Tetragonal CuAgAl2O4 from first principles

This crystal was modelled from AgAlO2 (I-42d; itself a constructed crystal) by replacing 50% of the Ag by Cu in an ordered pattern.

Method
We optimised the atoms and lattice with plane-wave r2SCAN, keeping the symmetry. For comparison we relaxed it with the hybrid HSE06, PBEsol and the machine-learned potential MACE-MPA-0.

Computing times, on virtual CPUs of a shared AMD EPYC server
Method | k-points | One run
r2SCAN | 10×10×10 | 1.9 min on 1 CPU
PBEsol | 10×10×10 | 65 s on 1 CPU
r2SCAN+D3(BJ)-ATM | 10×10×10 | 58 s on 1 CPU
HISS | 10×10×10 | 58 s on 12 CPUs
HSE06 | 10×10×10 | 54 s on 12 CPUs
MACE-MPA-0 | n/a | under 1 s on 1 CPU
One run is the wall time to compute the 8-atom cell from scratch, at fixed geometry with those k-points, plus any analysis of its bands, orbitals and charges, which differs between methods.

A machine-learned potential finds that this structure, once disturbed, distorts and gains at least 16 meV per atom. The density of states is a broadened average over interpolated bands, and can be 20% or more from the value at the Fermi level itself.

Properties
Property | Method and value
Band gap (eV) | r2SCAN gives 0.02, HSE06 gives 1.57, PBEsol gives 0.00
Formation energy (eV/atom) | r2SCAN gives −2.065, HSE06 gives −1.984, PBEsol gives −1.863, MACE-MPA-0 gives −2.000
Volume per atom (Å³) | r2SCAN gives 11.80, HSE06 gives 11.92, PBEsol gives 11.68, MACE-MPA-0 gives 12.28
Density of states within 0.4 eV of E_F (states/eV per atom) | PBEsol gives 0.49

The hybrid HISS in a DFT program disagrees on the band gap, giving 2.58 eV.

Stability
At 0 K, r2SCAN finds it unstable, with imaginary vibration at the zone centre (down to 99i cm⁻¹).

Structure
The crystal is tetragonal (I-4). Its primitive cell in extended XYZ format, in Å:
8
Lattice="-2.3877 2.3877 4.1402 2.3877 -2.3877 4.1402 2.3877 2.3877 -4.1402" pbc="T T T"
O 1.129 0.78 3.034
O 3.168 1.259 1.106
O 1.259 1.607 -1.106
O -0.78 1.129 5.246
Al 2.388 0 2.07
Al 0 0 4.14
Cu 0 2.388 2.07
Ag 0 0 0